Relaxed structures from a DFT study of Be on Ga's site at the Ga core of the 30° Shockley partial in GaAs (F-43m)

They can include metastable forms and reference structures, such as a clean host or a free molecule. Learned potentials proposed many of the starting structures, and made any amorphous part.

The defect in the dipole's cell (As288BeGa287, charge +1), relaxed in r2SCAN:
576
Lattice="21.4436 -19.6645 0.9696 20.3312 19.6645 -0.8532 0 0 16.0337" pbc="T T T"
As 12.493 9.402 -0.358
Ga 28.732 10.204 -0.272
As 17.196 6.133 -0.181
Ga 26.463 6.938 -0.191
As 19.488 9.395 -0.165
As 26.428 9.387 -0.205
Ga 14.828 10.211 -0.235
Ga 21.805 10.207 -0.157
As 14.852 12.676 -0.213
Ga 24.115 13.476 -0.153
As 21.925 2.854 -0.058
Ga 17.263 3.681 -0.113
Ga 24.231 3.673 -0.078
As 24.157 6.123 -0.143
Ga 19.517 6.941 -0.147
As 21.804 12.661 -0.127
Ga 17.185 13.486 -0.138
As 17.244 15.946 -0.055
As 24.135 15.93 -0.081
Ga 19.579 16.778 -0.027
As 12.97 -0.459 0.144
As 19.738 -0.413 0.076
Ga 15.216 0.412 0.058
Ga 22.042 0.403 0.065
Ga 12.988 -2.921 0.288
Ga 26.873 -2.859 0.251
As 29.293 -6.943 0.406
As 31.634 -3.6 0.396
Ga 10.73 -6.309 0.469
Ga 31.62 -6.09 0.499
As 10.758 -3.899 0.475
As 8.396 -7.022 0.599
Ga 6.1 -2.905 0.716
Ga 33.991 -2.874 0.814
As 6.136 -0.43 0.855
Ga 3.898 0.441 0.96
As 34.263 -0.407 1.146
As 41.205 -0.422 1.097
Ga 38.917 0.423 1.155
As 4.218 2.883 1.198
Ga 6.581 3.682 1.264
As 6.635 6.14 1.369
Ga 34.482 3.778 1.466
As 34.528 6.21 1.527
Ga 32.212 0.739 1.592
Ga 8.981 6.922 1.559
Ga 11.326 10.241 1.62
As 11.428 2.806 1.683
As 13.689 6.127 1.724
Ga 29.94 6.955 1.732
As 29.902 9.403 1.708
As 9.581 -0.624 1.762
As 32.163 3.103 1.786
Ga 13.744 3.671 1.8
As 27.631 6.139 1.801
Ga 16.017 6.943 1.807
As 16 9.401 1.783
As 22.962 9.389 1.843
Ga 18.326 10.211 1.836
Ga 25.272 10.2 1.807
As 25.263 12.651 1.833
As 18.437 2.857 1.915
As 25.406 2.861 1.931
Ga 20.749 3.672 1.928
Ga 27.704 3.687 1.895
As 20.681 6.124 1.866
Ga 22.994 6.937 1.859
As 18.338 12.669 1.867
Ga 20.66 13.485 1.888
Ga 25.547 0.415 2.045
As 20.707 15.942 1.967
Ga 23.025 16.773 1.951
As 16.282 -0.416 2.117
As 23.245 -0.416 2.069
As 30.153 -0.391 2.06
Ga 11.765 0.392 2.076
Ga 18.58 0.409 2.076
As 18.728 -16.781 2.195
Ga 21.045 -15.952 2.166
As 21.107 -13.498 2.245
As 21.053 -3.681 2.197
Ga 16.411 -2.869 2.219
Ga 23.366 -2.866 2.203
Ga 16.502 -12.659 2.301
Ga 23.429 -12.681 2.258
As 16.504 -10.213 2.33
As 23.453 -10.224 2.289
Ga 18.814 -9.4 2.288
Ga 25.778 -9.412 2.335
As 25.776 -6.951 2.312
As 18.794 -6.949 2.274
Ga 21.106 -6.134 2.26
As 14.119 -3.706 2.307
As 28.073 -3.669 2.298
Ga 30.405 -2.846 2.348
Ga 14.156 -6.16 2.351
Ga 28.102 -6.135 2.385
Ga 9.556 -3.013 2.405
As 30.447 -10.265 2.487
Ga 11.874 -9.444 2.468
As 11.863 -7.002 2.494
As 32.788 -6.944 2.541
Ga 7.236 -6.207 2.613
Ga 35.127 -6.158 2.749
As 7.251 -3.761 2.666
Ga 7.491 0.411 2.742
As 35.171 -3.688 2.828
Ga 37.527 -2.885 2.921
As 2.826 -0.426 2.969
Ga 0.544 0.423 3.026
As 37.706 -0.419 3.127
Ga 35.444 0.485 3.19
As 7.795 2.824 3.257
As 35.605 2.926 3.443
Ga 10.17 3.581 3.609
As 10.163 6.067 3.596
Ga 33.326 6.957 3.554
Be 31.044 3.795 3.698
As 31.069 6.048 3.679
Ga 12.493 6.924 3.702
As 12.493 9.4 3.652
Ga 28.743 10.217 3.718
As 14.93 2.852 3.848
As 17.191 6.125 3.828
Ga 26.468 6.946 3.808
As 19.49 9.394 3.843
As 26.435 9.397 3.799
Ga 14.824 10.217 3.773
As 14.843 12.685 3.797
As 21.922 2.854 3.942
As 28.964 2.964 3.864
Ga 17.256 3.67 3.899
Ga 24.223 3.674 3.919
As 24.162 6.126 3.86
Ga 19.513 6.938 3.861
Ga 21.808 10.209 3.85
As 21.816 12.666 3.879
Ga 17.176 13.489 3.87
Ga 24.131 13.485 3.853
As 24.18 15.944 3.924
Ga 28.963 0.534 4.025
As 17.225 15.95 3.953
Ga 19.558 16.776 3.981
As 19.773 -0.418 4.07
As 26.708 -0.403 4.08
Ga 15.06 0.408 4.09
Ga 22.066 0.405 4.053
As 22.182 -16.782 4.164
Ga 24.513 -15.953 4.179
Ga 17.592 -15.943 4.217
As 17.58 -3.693 4.219
As 24.551 -3.679 4.23
Ga 19.881 -2.87 4.19
As 12.735 -0.438 4.199
As 17.64 -13.49 4.291
As 24.582 -13.499 4.266
Ga 19.953 -12.674 4.258
Ga 26.915 -12.691 4.332
As 19.969 -10.219 4.289
Ga 15.338 -9.425 4.347
Ga 22.286 -9.405 4.289
As 15.325 -6.973 4.338
As 22.274 -6.948 4.273
Ga 17.629 -6.146 4.279
Ga 24.595 -6.137 4.3
Ga 12.942 -2.887 4.299
Ga 26.873 -2.856 4.268
As 13.039 -10.266 4.432
As 26.948 -10.229 4.354
As 29.291 -6.945 4.418
As 31.637 -3.615 4.43
Ga 29.281 -9.421 4.465
Ga 10.672 -6.144 4.484
Ga 31.621 -6.103 4.515
As 10.638 -3.664 4.497
As 8.386 -6.999 4.601
Ga 6.17 -2.907 4.718
Ga 33.992 -2.869 4.833
As 6.411 -0.442 4.813
Ga 4.085 0.414 4.931
As 41.124 -0.422 5.107
As 34.243 -0.401 5.167
Ga 38.837 0.428 5.17
As 4.247 2.871 5.196
Ga 6.596 3.672 5.258
As 6.645 6.134 5.365
Ga 34.476 3.776 5.484
As 34.525 6.209 5.535
Ga 32.186 0.735 5.646
As 32.138 3.104 5.559
Ga 8.986 6.922 5.56
Ga 11.327 10.242 5.63
As 11.387 2.782 5.715
As 13.678 6.11 5.737
Ga 29.934 6.961 5.652
As 29.898 9.407 5.698
Ga 13.725 3.646 5.818
Ga 27.684 3.693 5.82
As 27.627 6.144 5.806
Ga 16.009 6.934 5.815
As 15.996 9.395 5.787
Ga 18.324 10.208 5.841
Ga 25.271 10.195 5.813
As 25.258 12.645 5.846
As 18.442 2.856 5.921
As 25.39 2.861 5.925
Ga 20.753 3.671 5.934
As 20.683 6.123 5.872
Ga 22.995 6.934 5.862
As 22.961 9.386 5.85
As 18.339 12.667 5.868
Ga 20.662 13.486 5.889
Ga 23.03 16.779 5.942
Ga 18.598 0.407 6.047
As 20.712 15.943 5.961
As 16.307 -0.422 6.064
As 23.21 -0.421 6.08
As 30.128 -0.4 6.07
Ga 25.499 0.413 6.053
As 18.709 -16.78 6.207
Ga 21.032 -15.951 6.177
As 21.046 -3.685 6.209
Ga 16.413 -2.874 6.211
Ga 23.357 -2.87 6.211
As 21.099 -13.498 6.255
Ga 16.499 -12.66 6.313
Ga 23.421 -12.677 6.268
As 16.502 -10.214 6.343
As 23.449 -10.222 6.298
Ga 18.811 -9.402 6.299
Ga 25.775 -9.412 6.346
As 18.789 -6.951 6.287
As 25.772 -6.952 6.322
Ga 14.161 -6.165 6.342
Ga 21.101 -6.138 6.271
As 14.121 -3.712 6.284
As 28.067 -3.672 6.313
Ga 11.629 0.381 6.273
Ga 11.873 -9.45 6.431
As 11.866 -7.008 6.432
Ga 28.099 -6.137 6.397
Ga 30.4 -2.852 6.378
As 30.449 -10.266 6.494
As 32.787 -6.945 6.557
Ga 7.23 -6.219 6.63
Ga 9.524 -3.011 6.622
As 7.226 -3.778 6.711
Ga 35.123 -6.146 6.763
As 35.161 -3.676 6.854
Ga 37.517 -2.879 6.935
As 2.856 -0.417 6.902
Ga 7.351 0.431 6.942
Ga 0.564 0.423 6.973
As 37.661 -0.414 7.159
As 9.517 -0.618 7.253
Ga 35.373 0.467 7.282
As 7.758 2.85 7.285
As 35.579 2.915 7.462
Ga 10.149 3.599 7.632
As 10.155 6.078 7.607
Ga 33.366 7.003 7.564
Ga 31.063 3.767 7.685
As 31.059 6.206 7.68
Ga 12.489 6.927 7.711
As 12.494 9.401 7.661
Ga 28.732 10.204 7.715
As 17.197 6.132 7.834
Ga 26.461 6.939 7.814
As 26.428 9.387 7.808
Ga 14.827 10.215 7.778
As 14.851 12.68 7.798
As 14.952 2.85 7.855
As 28.8 2.898 7.858
Ga 17.265 3.68 7.903
Ga 24.226 3.672 7.926
As 24.156 6.122 7.869
Ga 19.518 6.941 7.868
As 19.489 9.395 7.85
Ga 21.806 10.206 7.858
As 21.804 12.661 7.888
Ga 17.184 13.488 7.873
Ga 24.116 13.475 7.862
As 24.135 15.93 7.933
Ga 28.917 0.463 8.027
As 21.922 2.852 7.951
As 17.243 15.946 7.95
Ga 19.577 16.779 7.982
As 19.735 -0.415 8.086
As 26.654 -0.42 8.071
Ga 15.219 0.411 8.074
Ga 22.037 0.402 8.07
As 22.187 -16.784 8.161
Ga 24.52 -15.957 8.175
Ga 17.568 -15.949 8.228
As 17.565 -3.684 8.229
As 24.535 -3.69 8.237
Ga 19.87 -2.866 8.199
As 12.972 -0.46 8.16
As 17.634 -13.496 8.302
As 24.585 -13.502 8.265
Ga 19.948 -12.68 8.269
Ga 26.92 -12.701 8.333
As 19.966 -10.225 8.298
Ga 22.283 -9.411 8.299
As 15.314 -6.957 8.35
As 22.269 -6.956 8.282
Ga 17.621 -6.137 8.289
Ga 24.588 -6.145 8.309
Ga 12.989 -2.921 8.303
Ga 26.85 -2.867 8.278
As 13.027 -10.214 8.442
As 26.949 -10.236 8.36
Ga 15.336 -9.407 8.357
As 29.29 -6.948 8.429
As 31.644 -3.607 8.447
Ga 29.281 -9.423 8.473
Ga 10.731 -6.309 8.481
Ga 31.618 -6.092 8.526
As 10.758 -3.9 8.49
As 8.396 -7.023 8.604
Ga 6.1 -2.906 8.731
Ga 33.999 -2.808 8.865
As 6.136 -0.431 8.868
Ga 3.898 0.441 8.97
As 41.197 -0.42 9.092
Ga 38.906 0.421 9.146
As 4.217 2.882 9.213
As 34.136 -0.359 9.251
Ga 6.58 3.682 9.281
As 6.635 6.14 9.385
Ga 34.478 3.762 9.514
As 34.524 6.199 9.546
Ga 8.981 6.922 9.576
Ga 11.327 10.242 9.639
As 11.429 2.805 9.701
As 32.18 3.006 9.689
As 13.691 6.127 9.741
Ga 29.904 7.006 9.697
As 29.892 9.441 9.713
As 9.58 -0.624 9.779
Ga 13.746 3.67 9.818
As 27.62 6.142 9.818
Ga 16.018 6.943 9.822
As 16 9.401 9.796
Ga 25.273 10.201 9.821
As 25.263 12.652 9.848
As 18.44 2.857 9.932
As 25.381 2.858 9.944
Ga 20.752 3.671 9.945
Ga 27.672 3.69 9.889
As 20.683 6.124 9.882
Ga 22.996 6.935 9.874
As 22.963 9.388 9.859
Ga 18.327 10.212 9.851
As 18.338 12.669 9.88
Ga 20.66 13.486 9.902
As 30.033 -0.411 10.023
As 20.706 15.943 9.978
Ga 23.024 16.773 9.965
As 16.287 -0.415 10.134
As 23.21 -0.422 10.086
Ga 11.766 0.392 10.093
Ga 18.586 0.409 10.093
Ga 25.5 0.408 10.065
As 18.718 -16.784 10.205
Ga 21.036 -15.956 10.178
As 21.043 -3.686 10.213
Ga 16.413 -2.867 10.235
Ga 23.353 -2.872 10.221
As 21.103 -13.502 10.261
Ga 16.497 -12.662 10.322
Ga 23.425 -12.686 10.274
As 16.502 -10.215 10.347
As 23.447 -10.23 10.306
Ga 18.811 -9.403 10.305
As 18.789 -6.952 10.291
As 25.764 -6.962 10.329
Ga 21.1 -6.139 10.277
As 14.12 -3.703 10.323
As 28.046 -3.687 10.318
Ga 25.772 -9.42 10.352
Ga 14.158 -6.156 10.367
Ga 28.088 -6.145 10.404
Ga 9.556 -3.013 10.421
Ga 30.36 -2.83 10.362
Ga 32.159 0.669 10.39
As 30.448 -10.266 10.505
Ga 11.877 -9.437 10.48
As 11.863 -6.995 10.509
As 32.793 -6.944 10.561
Ga 7.237 -6.21 10.624
As 7.251 -3.764 10.68
Ga 35.133 -6.155 10.763
As 35.191 -3.694 10.841
Ga 7.488 0.409 10.759
Ga 37.545 -2.889 10.936
As 2.826 -0.426 10.977
Ga 0.544 0.423 11.027
As 37.78 -0.434 11.136
Ga 35.504 0.384 11.21
As 7.794 2.822 11.274
As 35.615 2.865 11.458
Ga 10.17 3.58 11.626
As 10.163 6.066 11.613
Ga 33.379 6.998 11.572
Ga 31.081 3.855 11.718
As 31.052 6.266 11.7
Ga 12.493 6.923 11.719
As 12.495 9.399 11.669
Ga 28.737 10.226 11.738
As 17.192 6.126 11.844
Ga 26.465 6.951 11.828
As 26.433 9.401 11.818
Ga 14.827 10.213 11.788
As 14.848 12.677 11.809
As 14.932 2.852 11.866
As 28.843 2.868 11.877
Ga 17.259 3.671 11.916
Ga 24.223 3.674 11.943
As 24.161 6.126 11.881
Ga 19.514 6.939 11.879
As 19.49 9.395 11.859
Ga 21.809 10.209 11.867
As 21.815 12.667 11.896
Ga 17.18 13.484 11.887
Ga 24.131 13.486 11.87
As 24.177 15.945 11.94
Ga 28.914 0.394 12.045
As 21.923 2.855 11.964
As 17.235 15.941 11.97
Ga 19.564 16.773 11.997
As 19.773 -0.416 12.095
As 26.635 -0.422 12.102
Ga 15.063 0.409 12.107
Ga 22.066 0.405 12.084
As 22.178 -16.782 12.175
Ga 17.577 -15.954 12.231
Ga 24.51 -15.954 12.193
As 17.581 -3.688 12.237
As 24.531 -3.694 12.247
Ga 19.882 -2.868 12.21
As 12.737 -0.437 12.216
As 17.64 -13.498 12.306
As 24.582 -13.5 12.281
Ga 19.951 -12.679 12.274
Ga 26.915 -12.69 12.348
As 19.966 -10.224 12.306
Ga 22.282 -9.411 12.306
As 22.266 -6.956 12.291
Ga 17.633 -6.14 12.297
Ga 24.585 -6.147 12.318
Ga 12.943 -2.885 12.316
Ga 26.844 -2.868 12.285
As 26.949 -10.228 12.37
Ga 15.351 -9.407 12.364
As 15.33 -6.961 12.356
As 29.297 -6.94 12.432
As 31.658 -3.588 12.427
As 13.051 -10.234 12.451
Ga 29.283 -9.416 12.481
Ga 10.672 -6.141 12.501
Ga 31.625 -6.076 12.524
As 10.638 -3.662 12.514
As 8.385 -6.993 12.62
Ga 6.169 -2.91 12.734
Ga 34.04 -2.851 12.847
As 6.406 -0.444 12.83
Ga 4.079 0.414 12.947
Ga 32.262 0.666 12.885
As 41.161 -0.426 13.123
As 34.386 -0.431 13.237
Ga 38.886 0.424 13.179
As 4.244 2.87 13.212
Ga 6.594 3.672 13.274
As 6.645 6.134 13.382
Ga 34.514 3.769 13.482
As 34.538 6.205 13.552
Ga 8.986 6.922 13.577
Ga 11.327 10.246 13.644
As 11.386 2.782 13.731
As 32.235 2.986 13.669
Ga 29.905 7.008 13.733
As 29.892 9.442 13.733
Ga 13.725 3.646 13.835
As 13.678 6.11 13.754
As 27.62 6.142 13.828
Ga 16.01 6.934 13.832
As 15.997 9.394 13.805
Ga 25.271 10.197 13.834
As 18.444 2.858 13.941
Ga 27.678 3.69 13.866
As 20.684 6.124 13.891
Ga 22.996 6.935 13.884
As 22.961 9.387 13.869
Ga 18.324 10.207 13.86
As 25.257 12.646 13.864
As 18.34 12.666 13.889
Ga 20.662 13.486 13.908
As 30.264 -0.344 14.01
As 25.386 2.858 13.955
Ga 20.755 3.672 13.956
As 20.712 15.943 13.983
Ga 23.03 16.779 13.963
As 16.308 -0.42 14.083
As 23.215 -0.419 14.116
Ga 18.599 0.409 14.07
Ga 25.507 0.409 14.096
As 18.716 -16.781 14.22
Ga 21.033 -15.951 14.192
As 21.047 -3.684 14.229
Ga 16.414 -2.872 14.23
Ga 23.357 -2.87 14.234
As 21.103 -13.497 14.271
Ga 16.508 -12.657 14.326
Ga 23.423 -12.676 14.284
As 23.451 -10.22 14.314
Ga 18.815 -9.4 14.316
As 18.791 -6.948 14.305
As 25.776 -6.95 14.336
Ga 21.103 -6.136 14.29
As 14.122 -3.708 14.302
As 28.077 -3.663 14.316
Ga 30.395 -2.785 14.341
Ga 11.627 0.381 14.289
As 16.507 -10.21 14.36
Ga 25.777 -9.409 14.362
Ga 14.163 -6.16 14.361
Ga 28.104 -6.127 14.406
As 30.45 -10.265 14.51
Ga 11.877 -9.439 14.455
As 11.866 -7 14.451
As 32.79 -6.94 14.565
Ga 9.524 -3.012 14.64
Ga 7.231 -6.222 14.654
As 7.226 -3.78 14.73
Ga 35.132 -6.164 14.779
As 35.186 -3.702 14.86
As 2.859 -0.417 14.927
Ga 37.537 -2.886 14.954
Ga 0.568 0.423 15.001
Ga 7.347 0.43 14.959
As 37.754 -0.426 15.181
Ga 35.496 0.465 15.232
As 9.515 -0.618 15.269
As 7.757 2.849 15.302
As 35.608 2.911 15.472
Ga 10.148 3.598 15.648
As 10.154 6.078 15.624
Ga 33.376 7.008 15.576
Ga 31.099 3.757 15.714
As 31.074 6.199 15.706
Ga 12.488 6.927 15.727
As 14.95 2.85 15.872
As 28.83 2.902 15.886
Ga 29.029 0.465 15.982
As 26.737 -0.409 16.093
As 22.188 -16.782 16.179
Ga 24.52 -15.957 16.193
Ga 17.587 -15.944 16.248
As 17.567 -3.682 16.248
Ga 19.872 -2.864 16.219
As 17.643 -13.491 16.317
As 24.586 -13.501 16.282
Ga 19.955 -12.675 16.285
As 19.972 -10.22 16.315
Ga 22.288 -9.405 16.316
As 22.277 -6.95 16.299
Ga 17.623 -6.135 16.307
Ga 24.597 -6.137 16.325
As 24.552 -3.681 16.254
Ga 26.921 -12.699 16.35
As 26.95 -10.233 16.376
Ga 15.339 -9.405 16.373
As 15.316 -6.955 16.367
As 13.03 -10.211 16.459
Ga 29.283 -9.42 16.488
